Relaxed structures from a DFT study of cyclo[CH(O)CHCHCHCHCH] adsorbed on Rh(111)

They can include metastable forms and reference structures, such as a clean host or a free molecule. Learned potentials proposed many of the starting structures, and made any amorphous part.

A slab (C6H6ORh64), relaxed in rev-vdW-DF2 with the first 32 atoms held:
77
Lattice="10.7803 0 0 -5.3901 9.336 0 0 0 22.5" pbc="T T F"
Rh 0 1.556 6
Rh 2.695 1.556 6
Rh 5.39 1.556 6
Rh 8.085 1.556 6
Rh -1.347 3.89 6
Rh 1.347 3.89 6
Rh 4.043 3.89 6
Rh 6.738 3.89 6
Rh -2.695 6.224 6
Rh 0 6.224 6
Rh 2.695 6.224 6
Rh 5.39 6.224 6
Rh -4.043 8.558 6
Rh -1.348 8.558 6
Rh 1.348 8.558 6
Rh 4.043 8.558 6
Rh 1.347 0.778 8.2
Rh 4.043 0.778 8.2
Rh 6.738 0.778 8.2
Rh 9.433 0.778 8.2
Rh 0 3.112 8.2
Rh 2.695 3.112 8.2
Rh 5.39 3.112 8.2
Rh 8.085 3.112 8.2
Rh -1.347 5.446 8.2
Rh 1.347 5.446 8.2
Rh 4.043 5.446 8.2
Rh 6.738 5.446 8.2
Rh -2.695 7.78 8.2
Rh 0 7.78 8.2
Rh 2.695 7.78 8.2
Rh 5.39 7.78 8.2
Rh 8.08 0.002 10.353
Rh -1.341 2.334 10.364
Rh 1.356 2.323 10.372
Rh 4.026 2.324 10.373
Rh 6.721 2.336 10.365
Rh -2.7 4.683 10.374
Rh -0.007 4.675 10.363
Rh 2.689 4.666 10.358
Rh 5.385 4.674 10.36
Rh -4.031 7.015 10.412
Rh -1.371 7.016 10.412
Rh 1.333 7.006 10.356
Rh 4.048 7.004 10.356
Rh -5.383 9.331 10.368
Rh -2.701 9.335 10.397
Rh -0.016 9.332 10.369
Rh -0.047 1.578 12.518
Rh 5.415 1.573 12.517
Rh 8.074 1.565 12.522
Rh -1.349 3.882 12.521
Rh 1.343 3.909 12.523
Rh 4.03 3.905 12.523
Rh 6.723 3.885 12.521
Rh 0.024 6.216 12.527
Rh 2.688 6.226 12.521
Rh 5.351 6.216 12.524
Rh 1.364 8.558 12.516
Rh 4.005 8.561 12.515
Rh 2.688 1.575 12.597
Rh -2.701 6.218 12.582
Rh -4.096 8.569 12.685
Rh -1.315 8.559 12.683
O -2.715 6.158 14.558
C 1.427 0.296 14.688
C 3.916 0.299 14.688
C 2.67 1.059 14.655
C -3.976 8.211 14.789
C -1.457 8.215 14.79
H 0.506 0.852 14.908
H 4.835 0.857 14.911
H 2.669 2.042 15.141
C -2.716 7.443 15.144
H -0.533 7.739 15.135
H 5.88 7.729 15.127
H -2.716 7.27 16.247

A slab (C6H6ORh64), relaxed in rev-vdW-DF2 with the first 32 atoms held:
77
Lattice="10.7803 0 0 -5.3901 9.336 0 0 0 22.5" pbc="T T F"
Rh 0 1.556 6
Rh 2.695 1.556 6
Rh 5.39 1.556 6
Rh 8.085 1.556 6
Rh -1.347 3.89 6
Rh 1.347 3.89 6
Rh 4.043 3.89 6
Rh 6.738 3.89 6
Rh -2.695 6.224 6
Rh 0 6.224 6
Rh 2.695 6.224 6
Rh 5.39 6.224 6
Rh -4.043 8.558 6
Rh -1.348 8.558 6
Rh 1.348 8.558 6
Rh 4.043 8.558 6
Rh 1.347 0.778 8.2
Rh 4.043 0.778 8.2
Rh 6.738 0.778 8.2
Rh 9.433 0.778 8.2
Rh 0 3.112 8.2
Rh 2.695 3.112 8.2
Rh 5.39 3.112 8.2
Rh 8.085 3.112 8.2
Rh -1.347 5.446 8.2
Rh 1.347 5.446 8.2
Rh 4.043 5.446 8.2
Rh 6.738 5.446 8.2
Rh -2.695 7.78 8.2
Rh 0 7.78 8.2
Rh 2.695 7.78 8.2
Rh 5.39 7.78 8.2
Rh 2.684 0.009 10.357
Rh 5.391 0.008 10.356
Rh 8.091 0.009 10.371
Rh 10.764 0.01 10.371
Rh 1.321 2.329 10.388
Rh 4.037 2.343 10.357
Rh 6.754 2.327 10.385
Rh 9.427 2.321 10.42
Rh -2.684 4.653 10.384
Rh -0.023 4.654 10.383
Rh 2.68 4.674 10.36
Rh 5.394 4.672 10.361
Rh -4.049 7.014 10.363
Rh -1.353 7.003 10.359
Rh 1.345 7.014 10.361
Rh 4.039 7.025 10.369
Rh 2.715 1.571 12.521
Rh 5.351 1.573 12.52
Rh 1.37 3.918 12.522
Rh 4.031 3.909 12.525
Rh 6.693 3.92 12.525
Rh 2.691 6.233 12.52
Rh 5.377 6.231 12.52
Rh -2.716 6.256 12.519
Rh 0.004 6.25 12.52
Rh -4.023 8.554 12.521
Rh -1.353 8.569 12.521
Rh 1.314 8.556 12.517
Rh -1.358 3.951 12.579
Rh 4.036 8.565 12.586
Rh 0.046 1.57 12.694
Rh 8.023 1.575 12.689
O -1.375 4.021 14.552
C 4.039 9.122 14.647
C 8.181 0.543 14.688
C -0.11 0.556 14.694
C -0.105 1.976 14.792
C 8.157 1.962 14.791
H 0.809 0.004 14.926
H 1.875 9.317 14.912
H 7.229 2.435 15.132
H 0.816 2.463 15.131
C -1.369 2.739 15.141
H 4.045 8.137 15.129
H -1.37 2.917 16.244

A slab (C6H6ORh64), relaxed in rev-vdW-DF2 with the first 32 atoms held:
77
Lattice="10.7803 0 0 -5.3901 9.336 0 0 0 22.5" pbc="T T F"
Rh 0 1.556 6
Rh 2.695 1.556 6
Rh 5.39 1.556 6
Rh 8.085 1.556 6
Rh -1.347 3.89 6
Rh 1.347 3.89 6
Rh 4.043 3.89 6
Rh 6.738 3.89 6
Rh -2.695 6.224 6
Rh 0 6.224 6
Rh 2.695 6.224 6
Rh 5.39 6.224 6
Rh -4.043 8.558 6
Rh -1.348 8.558 6
Rh 1.348 8.558 6
Rh 4.043 8.558 6
Rh 1.347 0.778 8.2
Rh 4.043 0.778 8.2
Rh 6.738 0.778 8.2
Rh 9.433 0.778 8.2
Rh 0 3.112 8.2
Rh 2.695 3.112 8.2
Rh 5.39 3.112 8.2
Rh 8.085 3.112 8.2
Rh -1.347 5.446 8.2
Rh 1.347 5.446 8.2
Rh 4.043 5.446 8.2
Rh 6.738 5.446 8.2
Rh -2.695 7.78 8.2
Rh 0 7.78 8.2
Rh 2.695 7.78 8.2
Rh 5.39 7.78 8.2
Rh 2.685 0.001 10.357
Rh 10.767 0.01 10.36
Rh 4.029 2.338 10.357
Rh 6.734 2.338 10.359
Rh -1.347 2.361 10.383
Rh 1.339 2.36 10.388
Rh -2.677 4.666 10.384
Rh 0.009 4.679 10.42
Rh 2.678 4.677 10.371
Rh 5.377 4.668 10.363
Rh -1.334 6.991 10.385
Rh 1.343 6.992 10.372
Rh 4.02 6.994 10.369
Rh 6.736 6.996 10.361
Rh -0.007 9.332 10.356
Rh 2.683 9.332 10.362
Rh -0.013 1.523 12.522
Rh 2.693 1.531 12.521
Rh 8.064 1.539 12.52
Rh 5.377 1.555 12.521
Rh 4.055 3.876 12.521
Rh 6.699 3.892 12.519
Rh -2.744 6.247 12.525
Rh 5.377 6.232 12.52
Rh -4.065 8.559 12.525
Rh -1.383 8.583 12.52
Rh 1.332 8.588 12.517
Rh 4.032 8.557 12.52
Rh -1.406 3.867 12.578
Rh 2.684 6.227 12.587
Rh 1.36 3.843 12.694
Rh -0.049 6.267 12.69
O -1.469 3.833 14.552
C 2.195 5.956 14.647
C 2.159 4.496 14.695
C 0.911 6.65 14.689
C 0.938 3.772 14.793
C -0.325 5.951 14.791
H 3.101 3.982 14.926
H 0.932 7.724 14.914
H 0.984 2.732 15.133
C -0.36 4.476 15.141
H -1.203 6.511 15.13
H 3.046 6.45 15.131
H -0.514 4.388 16.244

A slab (C6H6ORh64), relaxed in rev-vdW-DF2 with the first 32 atoms held:
77
Lattice="10.7803 0 0 -5.3901 9.336 0 0 0 22.5" pbc="T T F"
Rh 0 1.556 6
Rh 2.695 1.556 6
Rh 5.39 1.556 6
Rh 8.085 1.556 6
Rh -1.347 3.89 6
Rh 1.347 3.89 6
Rh 4.043 3.89 6
Rh 6.738 3.89 6
Rh -2.695 6.224 6
Rh 0 6.224 6
Rh 2.695 6.224 6
Rh 5.39 6.224 6
Rh -4.043 8.558 6
Rh -1.348 8.558 6
Rh 1.348 8.558 6
Rh 4.043 8.558 6
Rh 1.347 0.778 8.2
Rh 4.043 0.778 8.2
Rh 6.738 0.778 8.2
Rh 9.433 0.778 8.2
Rh 0 3.112 8.2
Rh 2.695 3.112 8.2
Rh 5.39 3.112 8.2
Rh 8.085 3.112 8.2
Rh -1.347 5.446 8.2
Rh 1.347 5.446 8.2
Rh 4.043 5.446 8.2
Rh 6.738 5.446 8.2
Rh -2.695 7.78 8.2
Rh 0 7.78 8.2
Rh 2.695 7.78 8.2
Rh 5.39 7.78 8.2
Rh 5.375 0.006 10.36
Rh 8.089 0.004 10.361
Rh -1.354 2.346 10.363
Rh 1.342 2.335 10.359
Rh 4.04 2.347 10.362
Rh 6.733 2.357 10.369
Rh -0.011 4.677 10.357
Rh 2.695 4.676 10.356
Rh 5.396 4.677 10.371
Rh 8.068 4.678 10.371
Rh -1.374 6.996 10.388
Rh 1.341 7.011 10.357
Rh 4.059 6.996 10.385
Rh 6.732 6.989 10.42
Rh -5.379 9.321 10.384
Rh -2.718 9.322 10.383
Rh -0.021 1.588 12.519
Rh 2.699 1.583 12.52
Rh 5.386 1.565 12.52
Rh 8.071 1.563 12.52
Rh -1.329 3.886 12.521
Rh 1.341 3.901 12.521
Rh 4.008 3.888 12.517
Rh 0.019 6.238 12.521
Rh 2.655 6.242 12.52
Rh -1.326 8.586 12.522
Rh 1.335 8.577 12.525
Rh 3.997 8.589 12.525
Rh 6.729 3.897 12.587
Rh -4.052 8.619 12.578
Rh -2.649 6.236 12.694
Rh 5.327 6.245 12.689
C 6.713 4.456 14.648
O -4.052 8.691 14.552
C -2.82 5.214 14.696
C 5.471 5.224 14.688
C -2.801 6.633 14.793
C 5.461 6.643 14.79
H -1.906 4.654 14.928
H 4.55 4.67 14.913
H 6.707 3.471 15.131
H -1.876 7.111 15.135
H 4.538 7.126 15.129
C -4.058 7.408 15.141
H -4.059 7.585 16.243
